Relaxed structures from a DFT study of the Σ33 (714)[11-2] symmetric tilt grain boundary in fcc Al

They can include metastable forms and reference structures, such as a clean host or a free molecule. Learned potentials proposed many of the starting structures, and made any amorphous part.

One form of the boundary (Al108), relaxed in r2SCAN:
108
Lattice="4.8924 0 0 0 13.2488 0 0 0 27.3932" pbc="T T T"
Al 1.623 3.592 0.169
Al 2.452 12.054 0.509
Al 3.254 7.235 0.753
Al 4.049 2.389 0.949
Al 0.018 10.86 1.238
Al 0.818 6.022 1.402
Al 1.612 1.177 1.71
Al 2.461 9.663 2.023
Al 3.239 4.812 2.19
Al 4.085 0.001 2.476
Al 0.022 8.461 2.661
Al 0.815 3.587 2.819
Al 1.652 12.043 3.277
Al 2.419 7.242 3.467
Al 3.184 2.377 3.664
Al 0.017 6.042 4.043
Al 4.129 10.897 3.982
Al 0.807 1.126 4.512
Al 1.611 9.668 4.788
Al 2.361 4.853 4.94
Al 3.262 0.045 5.233
Al 4.844 3.581 5.329
Al 4.098 8.433 5.272
Al 2.354 2.465 6.585
Al 4.191 5.995 6.585
Al 1.692 7.383 6.585
Al 3.329 10.829 6.585
Al 0.839 12.267 6.585
Al 4.844 3.581 7.84
Al 3.262 0.045 7.936
Al 4.098 8.433 7.898
Al 2.361 4.853 8.23
Al 1.611 9.668 8.381
Al 0.807 1.126 8.657
Al 0.017 6.042 9.126
Al 4.129 10.897 9.187
Al 3.184 2.377 9.506
Al 2.419 7.242 9.702
Al 1.652 12.043 9.892
Al 0.815 3.587 10.351
Al 0.022 8.461 10.508
Al 4.085 0.001 10.693
Al 3.239 4.812 10.979
Al 2.461 9.663 11.147
Al 1.612 1.177 11.459
Al 0.818 6.022 11.767
Al 0.018 10.86 11.931
Al 4.049 2.389 12.22
Al 3.254 7.235 12.416
Al 2.452 12.054 12.66
Al 1.623 3.592 13
Al 0.833 8.446 13.184
Al 0 0 13.433
Al 4.06 4.803 13.682
Al 3.269 9.657 13.866
Al 2.44 1.195 14.206
Al 1.638 6.014 14.449
Al 0.843 10.86 14.646
Al 4.875 2.389 14.935
Al 4.074 7.227 15.099
Al 3.281 12.071 15.407
Al 2.432 3.586 15.719
Al 1.654 8.437 15.887
Al 0.808 -0.001 16.172
Al 4.87 4.787 16.358
Al 4.078 9.661 16.515
Al 3.241 1.206 16.974
Al 2.474 6.007 17.164
Al 1.708 10.872 17.36
Al 0.763 2.352 17.678
Al 4.875 7.207 17.739
Al 4.086 12.123 18.209
Al 3.281 3.581 18.485
Al 2.531 8.396 18.636
Al 1.63 13.203 18.929
Al 0.795 4.816 18.968
Al 0.048 9.667 19.026
Al 4.053 0.981 20.281
Al 1.563 2.42 20.281
Al 3.201 5.866 20.281
Al 0.701 7.254 20.281
Al 2.538 10.784 20.281
Al 0.048 9.667 21.537
Al 0.795 4.816 21.594
Al 1.63 13.203 21.633
Al 2.531 8.396 21.926
Al 3.281 3.581 22.077
Al 4.086 12.123 22.354
Al 4.875 7.207 22.823
Al 0.763 2.352 22.884
Al 1.708 10.872 23.202
Al 2.474 6.007 23.399
Al 3.241 1.206 23.589
Al 4.078 9.661 24.047
Al 4.87 4.787 24.205
Al 0.808 -0.001 24.39
Al 1.654 8.437 24.676
Al 2.432 3.586 24.843
Al 3.281 12.071 25.156
Al 4.074 7.227 25.464
Al 4.875 2.389 25.627
Al 0.843 10.86 25.917
Al 1.638 6.014 26.113
Al 2.44 1.195 26.357
Al 3.269 9.657 26.696
Al 4.06 4.803 26.88
Al 0 0 27.13
Al 0.833 8.446 27.379

One form of the boundary (Al110), relaxed in r2SCAN:
110
Lattice="4.8924 0 0 0 13.2488 0 0 0 27.8803" pbc="T T T"
Al 2.022 6.618 0.212
Al 2.862 1.815 0.474
Al 3.675 10.248 0.638
Al 4.465 5.393 0.981
Al 0.415 0.617 1.252
Al 1.209 9.037 1.429
Al 2.042 4.215 1.731
Al 2.872 12.673 1.891
Al 3.679 7.816 2.069
Al 4.498 3.003 2.528
Al 0.383 11.457 2.696
Al 1.149 6.599 2.914
Al 2.084 1.855 3.219
Al 2.874 10.265 3.284
Al 3.663 5.342 3.767
Al 4.462 0.626 4.023
Al 0.327 9.077 4.182
Al 1.225 4.258 4.478
Al 2.055 12.648 4.512
Al 2.81 7.804 4.574
Al 1.283 1.792 5.828
Al 3.693 3.228 5.828
Al 0.322 6.688 5.828
Al 2.157 10.215 5.828
Al 4.546 11.603 5.828
Al 2.81 7.804 7.082
Al 2.055 12.648 7.143
Al 1.225 4.258 7.178
Al 0.327 9.077 7.474
Al 4.462 0.626 7.633
Al 3.663 5.342 7.888
Al 2.084 1.855 8.436
Al 2.874 10.265 8.372
Al 1.149 6.599 8.741
Al 0.383 11.457 8.959
Al 4.498 3.003 9.128
Al 3.679 7.816 9.587
Al 2.872 12.673 9.765
Al 2.042 4.215 9.925
Al 1.209 9.037 10.227
Al 0.415 0.617 10.404
Al 4.465 5.393 10.674
Al 3.675 10.248 11.018
Al 2.862 1.815 11.181
Al 2.022 6.618 11.444
Al 1.215 11.447 11.689
Al 0.404 3.004 11.881
Al 4.49 7.831 12.227
Al 3.676 12.654 12.456
Al 2.854 4.212 12.648
Al 2.039 9.036 12.948
Al 1.217 0.595 13.14
Al 0.403 5.417 13.369
Al 4.488 10.245 13.714
Al 3.677 1.802 13.907
Al 2.871 6.631 14.152
Al 2.03 11.434 14.415
Al 1.217 3.001 14.578
Al 0.428 7.855 14.922
Al 4.477 12.632 15.192
Al 3.683 4.211 15.369
Al 2.85 9.034 15.671
Al 2.02 0.576 15.831
Al 1.214 5.432 16.009
Al 0.394 10.246 16.468
Al 4.509 1.792 16.636
Al 3.743 6.65 16.855
Al 2.018 2.984 17.224
Al 2.808 11.393 17.159
Al 1.23 7.906 17.708
Al 0.431 12.623 17.963
Al 4.566 4.172 18.122
Al 3.667 8.991 18.418
Al 2.837 0.601 18.452
Al 2.082 5.444 18.514
Al 0.347 1.646 19.768
Al 2.736 3.033 19.768
Al 4.57 6.561 19.768
Al 1.2 10.021 19.768
Al 3.61 11.456 19.768
Al 2.082 5.444 21.022
Al 2.837 0.601 21.084
Al 3.667 8.991 21.118
Al 4.566 4.172 21.414
Al 0.431 12.623 21.573
Al 1.23 7.906 21.829
Al 2.018 2.984 22.312
Al 2.808 11.393 22.377
Al 3.743 6.65 22.681
Al 4.509 1.792 22.9
Al 0.394 10.246 23.068
Al 1.214 5.432 23.527
Al 2.02 0.576 23.705
Al 2.85 9.034 23.865
Al 3.683 4.211 24.167
Al 4.477 12.632 24.344
Al 0.428 7.855 24.614
Al 1.217 3.001 24.958
Al 2.03 11.434 25.121
Al 2.871 6.631 25.384
Al 3.677 1.802 25.629
Al 4.488 10.245 25.822
Al 0.403 5.417 26.167
Al 1.217 0.595 26.396
Al 2.039 9.036 26.588
Al 2.854 4.212 26.888
Al 3.676 12.654 27.08
Al 4.49 7.831 27.309
Al 0.404 3.004 27.655
Al 1.215 11.447 27.847

One form of the boundary (Al222), relaxed in r2SCAN:
222
Lattice="9.7849 0 0 0 13.2488 0 0 0 28.1773" pbc="T T T"
Al 3.622 7.22 0.212
Al 8.514 7.227 0.213
Al 4.451 2.427 0.44
Al 9.339 2.425 0.429
Al 0.356 10.84 0.709
Al 5.249 10.841 0.686
Al 1.189 6.042 0.927
Al 6.081 6.042 0.917
Al 6.898 1.224 1.134
Al 1.998 1.218 1.168
Al 2.795 9.623 1.46
Al 7.7 9.627 1.458
Al 3.623 4.832 1.698
Al 8.521 4.839 1.694
Al 4.42 0.007 1.927
Al 9.328 0.008 1.922
Al 0.359 8.44 2.187
Al 5.262 8.444 2.174
Al 1.191 3.634 2.38
Al 6.088 3.646 2.37
Al 6.892 12.038 2.593
Al 1.965 12.026 2.699
Al 2.818 7.24 2.97
Al 7.716 7.245 2.97
Al 3.619 2.422 3.179
Al 8.512 2.429 3.163
Al 4.416 10.831 3.402
Al 9.323 10.847 3.451
Al 0.386 6.064 3.639
Al 5.281 6.062 3.627
Al 1.194 1.202 3.815
Al 6.093 1.221 3.783
Al 1.973 9.611 4.193
Al 6.894 9.622 4.204
Al 2.792 4.845 4.446
Al 7.693 4.856 4.442
Al 8.486 -0.001 4.633
Al 3.531 13.222 4.663
Al 4.477 8.472 4.933
Al 0.391 3.647 5.041
Al 5.29 3.671 5.028
Al 9.361 8.504 4.978
Al 6.097 12.037 5.182
Al 1.129 11.936 5.524
Al 1.978 7.271 5.776
Al 6.88 7.277 5.768
Al 7.647 2.469 5.933
Al 2.748 2.475 5.957
Al 3.528 10.786 6.154
Al 0.353 1.186 6.339
Al 5.227 1.246 6.307
Al 4.477 6.032 6.277
Al 9.369 6.032 6.283
Al 8.407 10.888 6.258
Al 2.714 0.048 7.597
Al 7.788 0.122 7.633
Al 4.61 3.6 7.609
Al 9.487 3.598 7.608
Al 2.106 4.986 7.621
Al 6.996 5.005 7.607
Al 3.727 8.406 7.593
Al 8.636 8.4 7.624
Al 1.211 9.883 7.628
Al 5.291 12.133 7.585
Al 6.196 9.588 8.198
Al 0.407 1.183 8.87
Al 5.32 1.236 8.888
Al 4.535 6.034 8.928
Al 9.438 6.024 8.936
Al 8.602 10.907 8.995
Al 3.58 10.775 9.062
Al 2.822 2.432 9.284
Al 7.719 2.452 9.319
Al 6.968 7.189 9.51
Al 2.053 7.256 9.46
Al 1.237 11.966 9.737
Al 6.194 12.007 9.977
Al 0.476 3.635 10.163
Al 5.366 3.665 10.176
Al 4.54 8.45 10.286
Al 9.455 8.475 10.261
Al 3.643 13.207 10.551
Al 8.561 13.232 10.595
Al 2.872 4.829 10.767
Al 7.783 4.821 10.801
Al 2.059 9.599 11.032
Al 6.986 9.603 11.01
Al 1.276 1.185 11.399
Al 6.17 1.202 11.431
Al 0.466 6.04 11.589
Al 5.354 6.043 11.592
Al 4.508 10.819 11.805
Al 9.407 10.828 11.78
Al 3.702 2.408 12.04
Al 8.599 2.41 12.063
Al 2.895 7.218 12.261
Al 7.796 7.228 12.261
Al 2.056 12.013 12.526
Al 6.969 12.015 12.602
Al 1.272 3.617 12.838
Al 6.167 3.627 12.847
Al 0.442 8.422 13.043
Al 5.346 8.43 13.033
Al 4.508 13.237 13.29
Al 9.411 13.237 13.299
Al 3.704 4.811 13.526
Al 8.605 4.82 13.537
Al 2.881 9.606 13.758
Al 7.784 9.61 13.769
Al 2.081 1.201 14.043
Al 6.984 1.205 14.083
Al 1.271 6.022 14.302
Al 6.163 6.028 14.301
Al 0.446 10.823 14.518
Al 5.334 10.821 14.529
Al 4.536 2.407 14.775
Al 9.429 2.409 14.798
Al 3.704 7.207 15.006
Al 8.596 7.206 15.015
Al 2.887 12.025 15.223
Al 7.787 12.031 15.257
Al 2.085 3.622 15.547
Al 6.99 3.626 15.548
Al 1.264 8.41 15.783
Al 6.162 8.417 15.787
Al 0.457 13.24 16.011
Al 5.364 13.242 16.015
Al 4.523 4.805 16.263
Al 9.426 4.808 16.276
Al 3.697 9.603 16.458
Al 8.594 9.615 16.469
Al 2.893 1.21 16.682
Al 7.82 1.223 16.788
Al 2.068 6.003 17.058
Al 6.967 6.008 17.059
Al 1.273 10.82 17.252
Al 6.166 10.827 17.268
Al 0.462 2.402 17.54
Al 5.369 2.417 17.491
Al 4.504 7.187 17.716
Al 9.399 7.185 17.728
Al 3.692 12.028 17.872
Al 8.591 12.047 17.903
Al 2.891 3.627 18.293
Al 7.812 3.638 18.282
Al 2.092 8.393 18.531
Al 6.993 8.404 18.535
Al 1.299 0.001 18.722
Al 6.254 0.026 18.751
Al 5.308 4.777 19.021
Al 0.424 4.745 19.066
Al 4.495 9.577 19.117
Al 9.394 9.601 19.13
Al 3.688 1.211 19.27
Al 8.656 1.312 19.612
Al 2.905 5.972 19.857
Al 7.807 5.978 19.865
Al 2.138 10.78 20.022
Al 7.037 10.774 20.045
Al 6.257 2.463 20.243
Al 1.378 2.36 20.347
Al 0.416 7.217 20.372
Al 5.308 7.217 20.366
Al 4.558 12.003 20.396
Al 9.431 12.063 20.428
Al 4.494 1.116 21.674
Al 8.574 3.366 21.716
Al 1.149 4.849 21.713
Al 6.058 4.843 21.682
Al 2.789 8.244 21.696
Al 7.679 8.263 21.71
Al 5.175 9.649 21.698
Al 0.298 9.65 21.697
Al 1.996 13.126 21.721
Al 7.071 13.2 21.686
Al 3.589 3.661 22.286
Al 0.347 7.225 23.025
Al 5.25 7.215 23.016
Al 4.465 12.013 22.977
Al 9.378 12.066 22.959
Al 1.183 2.342 23.084
Al 6.205 2.473 23.151
Al 2.066 10.796 23.407
Al 6.963 10.817 23.372
Al 7.732 5.993 23.549
Al 2.817 6.059 23.599
Al 8.548 1.283 23.826
Al 3.591 1.242 24.066
Al 0.33 4.773 24.35
Al 4.419 9.583 24.265
Al 9.309 9.613 24.252
Al 5.245 4.798 24.375
Al 6.142 0.042 24.639
Al 1.224 0.016 24.684
Al 2.002 8.428 24.89
Al 6.913 8.42 24.856
Al 2.799 3.646 25.099
Al 7.726 3.65 25.12
Al 3.615 12.047 25.52
Al 8.508 12.064 25.488
Al 4.431 7.205 25.681
Al 9.319 7.209 25.678
Al 0.377 2.421 25.869
Al 5.277 2.429 25.894
Al 6.083 10.841 26.129
Al 1.186 10.839 26.152
Al 1.989 6.02 26.349
Al 6.89 6.031 26.35
Al 7.729 1.236 26.615
Al 2.816 1.234 26.69
Al 3.618 9.622 26.936
Al 8.513 9.631 26.926
Al 4.439 4.819 27.122
Al 9.343 4.827 27.131
Al 0.374 0.011 27.388
Al 5.277 0.012 27.379
Al 1.18 8.429 27.625
Al 6.081 8.438 27.614
Al 6.904 3.642 27.846
Al 2 3.639 27.857
Al 7.704 12.047 28.132
Al 2.801 12.043 28.171

One form of the boundary (Al110), relaxed in r2SCAN:
110
Lattice="4.8924 0 0 0 13.2488 0 0 0 27.8325" pbc="T T T"
Al 3.272 9.652 0.05
Al 4.066 4.8 0.253
Al 0 0 0.504
Al 0.827 8.449 0.755
Al 1.62 3.596 0.959
Al 2.449 12.055 1.28
Al 3.257 7.227 1.497
Al 4.06 2.39 1.714
Al 0.012 10.862 2.03
Al 0.812 6.03 2.189
Al 1.62 1.187 2.455
Al 2.467 9.662 2.73
Al 3.247 4.813 2.959
Al 4.071 13.244 3.255
Al 4.887 8.452 3.437
Al 0.814 3.615 3.618
Al 1.647 12.05 4.057
Al 2.427 7.181 4.194
Al 3.202 2.428 4.418
Al 0.013 6.03 4.865
Al 4.101 10.909 4.859
Al 0.814 1.226 5.157
Al 1.691 9.54 5.356
Al 2.359 4.866 5.764
Al 3.26 0.187 6.03
Al 4.075 8.366 6.097
Al 4.82 3.588 6.186
Al 2.28 2.51 7.462
Al 4.209 5.976 7.462
Al 1.708 7.412 7.462
Al 0.364 10.368 7.462
Al 2.808 11.13 7.462
Al 0.772 13.072 7.462
Al 4.82 3.588 8.738
Al 4.075 8.366 8.828
Al 3.26 0.187 8.894
Al 2.359 4.866 9.16
Al 1.691 9.54 9.568
Al 0.814 1.226 9.767
Al 0.013 6.03 10.06
Al 4.101 10.909 10.065
Al 3.202 2.428 10.507
Al 2.427 7.181 10.73
Al 1.647 12.05 10.868
Al 0.814 3.615 11.307
Al 4.887 8.452 11.487
Al 4.071 13.244 11.67
Al 3.247 4.813 11.965
Al 2.467 9.662 12.195
Al 1.62 1.187 12.469
Al 0.812 6.03 12.735
Al 0.012 10.862 12.894
Al 4.06 2.39 13.211
Al 3.257 7.227 13.428
Al 2.449 12.055 13.645
Al 1.62 3.596 13.966
Al 0.827 8.449 14.17
Al 0 0 14.42
Al 4.066 4.8 14.671
Al 3.272 9.652 14.875
Al 2.444 1.194 15.196
Al 1.635 6.022 15.413
Al 0.832 10.858 15.63
Al 4.88 2.387 15.946
Al 4.081 7.219 16.105
Al 3.273 12.062 16.371
Al 2.425 3.587 16.646
Al 1.645 8.436 16.875
Al 0.822 0.005 17.171
Al 0.006 4.797 17.354
Al 4.079 9.633 17.534
Al 3.246 1.199 17.973
Al 2.466 6.067 18.11
Al 1.69 10.821 18.334
Al 0.792 2.34 18.776
Al 4.879 7.219 18.781
Al 4.078 12.023 19.074
Al 3.201 3.709 19.272
Al 2.533 8.383 19.68
Al 1.632 13.061 19.947
Al 0.818 4.883 20.013
Al 0.073 9.66 20.102
Al 4.121 0.177 21.378
Al 2.084 2.118 21.378
Al 4.528 2.881 21.378
Al 3.184 5.837 21.378
Al 0.683 7.273 21.378
Al 2.613 10.738 21.378
Al 0.818 4.883 22.744
Al 0.073 9.66 22.655
Al 1.632 13.061 22.81
Al 2.533 8.383 23.077
Al 3.201 3.709 23.485
Al 4.078 12.023 23.683
Al 0.792 2.34 23.981
Al 4.879 7.219 23.976
Al 1.69 10.821 24.423
Al 2.466 6.067 24.647
Al 3.246 1.199 24.784
Al 4.079 9.633 25.223
Al 0.006 4.797 25.403
Al 0.822 0.005 25.586
Al 1.645 8.436 25.882
Al 2.425 3.587 26.111
Al 3.273 12.062 26.386
Al 4.081 7.219 26.652
Al 4.88 2.387 26.811
Al 0.832 10.858 27.127
Al 1.635 6.022 27.344
Al 2.444 1.194 27.561

One form of the boundary (Al222), relaxed in r2SCAN:
222
Lattice="9.7849 0 0 4.8924 13.2488 0 0 0 28.1527" pbc="T T T"
Al 0.815 0.589 0.175
Al 5.7 0.597 0.187
Al 6.52 9.033 0.418
Al 11.4 9.037 0.433
Al 2.447 4.212 0.641
Al 7.319 4.22 0.676
Al 8.164 12.654 0.895
Al 13.048 12.67 0.891
Al 4.081 7.836 1.089
Al 8.954 7.826 1.158
Al 4.901 3.008 1.43
Al 9.77 2.988 1.363
Al 5.715 11.45 1.672
Al 10.597 11.445 1.693
Al 6.514 6.634 1.925
Al 11.393 6.621 1.906
Al 2.453 1.806 2.124
Al 7.329 1.829 2.144
Al 8.171 10.247 2.343
Al 13.056 10.275 2.323
Al 4.121 5.418 2.521
Al 8.93 5.401 2.652
Al 4.883 0.583 2.942
Al 9.799 0.581 2.916
Al 5.671 9.054 3.138
Al 10.543 9.021 3.184
Al 1.564 4.185 3.321
Al 6.541 4.29 3.535
Al 7.373 12.67 3.614
Al 12.263 12.712 3.611
Al 3.287 7.876 3.721
Al 8.119 7.835 3.872
Al 9.031 2.926 4.055
Al 4.067 2.963 4.132
Al 4.838 11.501 4.455
Al 9.729 11.479 4.497
Al 10.414 6.584 4.672
Al 5.669 6.769 4.766
Al 1.673 1.811 4.857
Al 6.518 1.837 4.852
Al 7.3 10.228 4.931
Al 12.215 10.268 4.912
Al 3.164 5.463 4.961
Al 9.035 0.833 6.216
Al 4.132 0.877 6.216
Al 7.904 3.843 6.216
Al 10.639 4.166 6.216
Al 5.313 4.292 6.216
Al 8.037 6.514 6.216
Al 12.224 7.863 6.216
Al 9.642 9.072 6.216
Al 4.892 9.222 6.216
Al 6.622 12.636 6.216
Al 11.517 12.657 6.216
Al 3.164 5.463 7.47
Al 7.3 10.228 7.5
Al 12.215 10.268 7.519
Al 1.673 1.811 7.574
Al 6.518 1.837 7.579
Al 5.669 6.769 7.665
Al 10.414 6.584 7.759
Al 9.729 11.479 7.934
Al 4.838 11.501 7.976
Al 4.067 2.963 8.299
Al 9.031 2.926 8.376
Al 8.119 7.835 8.559
Al 3.287 7.876 8.71
Al 7.373 12.67 8.817
Al 12.263 12.712 8.82
Al 6.541 4.29 8.896
Al 1.564 4.185 9.111
Al 10.543 9.021 9.247
Al 5.671 9.054 9.293
Al 4.883 0.583 9.489
Al 9.799 0.581 9.515
Al 8.93 5.401 9.779
Al 4.121 5.418 9.91
Al 8.171 10.247 10.088
Al 13.056 10.275 10.108
Al 2.453 1.806 10.307
Al 7.329 1.829 10.287
Al 6.514 6.634 10.506
Al 11.393 6.621 10.525
Al 10.597 11.445 10.738
Al 5.715 11.45 10.759
Al 4.901 3.008 11.001
Al 9.77 2.988 11.068
Al 4.081 7.836 11.342
Al 8.954 7.826 11.273
Al 8.164 12.654 11.536
Al 13.048 12.67 11.54
Al 2.447 4.212 11.79
Al 7.319 4.22 11.756
Al 6.52 9.033 12.013
Al 11.4 9.037 11.998
Al 5.7 0.597 12.244
Al 0.815 0.589 12.256
Al 9.77 5.414 12.489
Al 4.903 5.416 12.553
Al 8.973 10.247 12.775
Al 4.083 10.252 12.775
Al 3.27 1.807 13.017
Al 8.145 1.809 13.016
Al 2.446 6.624 13.254
Al 7.339 6.624 13.254
Al 6.532 11.439 13.491
Al 11.407 11.442 13.491
Al 5.704 3.002 13.732
Al 10.595 2.997 13.733
Al 4.907 7.834 14.018
Al 9.774 7.833 13.955
Al 8.977 12.652 14.264
Al 13.863 12.66 14.252
Al 3.277 4.212 14.509
Al 8.157 4.216 14.495
Al 12.23 9.036 14.717
Al 7.359 9.029 14.752
Al 1.63 0.579 14.968
Al 6.513 0.595 14.971
Al 5.723 5.422 15.235
Al 10.596 5.413 15.165
Al 4.907 10.261 15.44
Al 9.776 10.241 15.507
Al 8.962 1.799 15.748
Al 4.08 1.804 15.769
Al 3.284 6.628 15.982
Al 8.164 6.615 16.001
Al 7.348 11.42 16.22
Al 12.224 11.442 16.2
Al 1.621 2.974 16.4
Al 6.506 3.002 16.419
Al 10.556 7.831 16.598
Al 5.747 7.848 16.729
Al 4.878 12.668 16.992
Al 9.795 12.666 17.019
Al 9.006 4.195 17.214
Al 4.134 4.228 17.26
Al 13.113 9.063 17.397
Al 8.136 8.959 17.611
Al 2.414 0.537 17.687
Al 7.304 0.579 17.69
Al 11.391 5.373 17.798
Al 6.558 5.414 17.948
Al 5.646 10.323 18.132
Al 10.61 10.285 18.208
Al 9.84 1.748 18.531
Al 4.948 1.77 18.573
Al 4.263 6.664 18.748
Al 9.008 6.48 18.842
Al 8.16 11.411 18.929
Al 13.005 11.438 18.934
Al 2.463 2.98 18.988
Al 7.378 3.021 19.008
Al 11.513 7.786 19.037
Al 3.16 0.591 20.292
Al 8.055 0.613 20.292
Al 9.785 4.026 20.292
Al 5.036 4.176 20.292
Al 2.453 5.386 20.292
Al 6.64 6.735 20.292
Al 9.364 8.956 20.292
Al 4.039 9.083 20.292
Al 6.773 9.406 20.292
Al 5.643 12.416 20.292
Al 10.545 12.372 20.292
Al 11.513 7.786 21.546
Al 2.463 2.98 21.595
Al 7.378 3.021 21.576
Al 9.008 6.48 21.742
Al 8.16 11.411 21.655
Al 13.005 11.438 21.65
Al 4.263 6.664 21.836
Al 4.948 1.77 22.011
Al 9.84 1.748 22.053
Al 10.61 10.285 22.375
Al 5.646 10.323 22.452
Al 6.558 5.414 22.636
Al 11.391 5.373 22.786
Al 2.414 0.537 22.897
Al 7.304 0.579 22.893
Al 8.136 8.959 22.972
Al 13.113 9.063 23.187
Al 4.134 4.228 23.324
Al 9.006 4.195 23.37
Al 4.878 12.668 23.591
Al 9.795 12.666 23.565
Al 5.747 7.848 23.855
Al 10.556 7.831 23.986
Al 1.621 2.974 24.184
Al 6.506 3.002 24.165
Al 7.348 11.42 24.364
Al 12.224 11.442 24.384
Al 3.284 6.628 24.602
Al 8.164 6.615 24.582
Al 4.08 1.804 24.815
Al 8.962 1.799 24.836
Al 9.776 10.241 25.077
Al 4.907 10.261 25.144
Al 5.723 5.422 25.349
Al 10.596 5.413 25.419
Al 1.63 0.579 25.616
Al 6.513 0.595 25.612
Al 7.359 9.029 25.832
Al 12.23 9.036 25.867
Al 3.277 4.212 26.075
Al 8.157 4.216 26.089
Al 8.977 12.652 26.32
Al 13.863 12.66 26.332
Al 4.907 7.834 26.566
Al 9.774 7.833 26.629
Al 5.704 3.002 26.851
Al 10.595 2.997 26.851
Al 6.532 11.439 27.093
Al 11.407 11.442 27.093
Al 2.446 6.624 27.33
Al 7.339 6.624 27.33
Al 3.27 1.807 27.567
Al 8.145 1.809 27.567
Al 8.973 10.247 27.809
Al 4.083 10.252 27.809
Al 4.903 5.416 28.031
Al 9.77 5.414 28.094

The cleaved cell (Al108), relaxed in r2SCAN:
108
Lattice="4.8924 0 0 0 13.2488 0 0 0 40.3932" pbc="T T F"
Al 4.141 6.006 6.925
Al 3.321 10.847 7.156
Al 2.494 2.413 7.382
Al 1.688 7.131 7.545
Al 0.874 11.961 7.781
Al 0.053 3.56 7.912
Al 4.127 8.441 8.199
Al 3.31 0.024 8.435
Al 2.475 4.785 8.789
Al 1.66 9.563 8.964
Al 0.837 1.151 9.192
Al 0.027 5.976 9.537
Al 4.099 10.827 9.782
Al 3.292 2.398 10.004
Al 2.466 7.222 10.244
Al 1.656 12.047 10.471
Al 0.813 3.59 10.719
Al 4.892 8.424 10.962
Al 4.079 0.003 11.207
Al 3.241 4.815 11.483
Al 2.431 9.645 11.694
Al 1.618 1.208 11.95
Al 0.81 6.011 12.233
Al 0.016 10.859 12.472
Al 4.073 2.415 12.729
Al 3.263 7.242 12.956
Al 2.459 12.08 13.216
Al 1.623 3.616 13.482
Al 0.823 8.446 13.698
Al 0.013 0.018 13.965
Al 4.073 4.811 14.203
Al 3.271 9.669 14.408
Al 2.454 1.219 14.716
Al 1.647 6.02 14.952
Al 0.858 10.871 15.183
Al 0.005 2.405 15.453
Al 4.091 7.23 15.632
Al 3.303 12.093 15.958
Al 2.449 3.605 16.245
Al 1.669 8.446 16.431
Al 0.828 0.016 16.724
Al 4.888 4.807 16.897
Al 4.092 9.676 17.069
Al 3.266 1.232 17.503
Al 2.497 6.027 17.686
Al 1.732 10.893 17.9
Al 0.79 2.38 18.197
Al 0.003 7.222 18.274
Al 4.106 12.16 18.769
Al 3.312 3.613 19.023
Al 2.562 8.416 19.177
Al 0.826 4.845 19.509
Al 1.659 13.242 19.478
Al 0.078 9.694 19.575
Al 1.57 2.447 20.81
Al 3.215 5.894 20.837
Al 0.717 7.278 20.819
Al 2.536 10.802 20.818
Al 4.055 1.023 20.91
Al 0.775 4.83 22.142
Al 0.021 9.662 22.086
Al 1.607 13.206 22.188
Al 2.506 8.415 22.507
Al 3.262 3.603 22.633
Al 4.062 12.119 22.907
Al 0.743 2.369 23.411
Al 4.846 7.213 23.356
Al 1.678 10.879 23.742
Al 2.446 6.02 23.94
Al 3.218 1.221 24.106
Al 4.044 9.678 24.588
Al 4.843 4.802 24.748
Al 0.782 0.017 24.927
Al 1.619 8.446 25.234
Al 2.401 3.606 25.399
Al 3.249 12.096 25.71
Al 4.04 7.24 26.016
Al 4.845 2.409 26.168
Al 0.803 10.877 26.464
Al 1.594 6.03 26.677
Al 2.402 1.233 26.901
Al 3.228 9.679 27.239
Al 4.028 4.833 27.441
Al 4.855 0.03 27.666
Al 0.786 8.447 27.942
Al 1.578 3.615 28.146
Al 2.394 12.069 28.455
Al 3.196 7.24 28.717
Al 4.016 2.422 28.899
Al 4.855 10.855 29.202
Al 0.77 6.028 29.432
Al 1.589 1.211 29.668
Al 2.425 9.653 29.948
Al 3.234 4.832 30.15
Al 4.07 0.013 30.386
Al 4.873 8.439 30.63
Al 0.798 3.593 30.854
Al 1.608 12.014 31.208
Al 2.428 7.18 31.449
Al 3.247 2.409 31.596
Al 4.084 10.889 31.971
Al 0.01 6.054 32.198
Al 0.824 1.186 32.459
Al 1.643 9.582 32.632
Al 2.459 4.756 32.849
Al 3.264 0.038 33
Al 4.097 8.469 33.248
Al 0.02 3.624 33.468
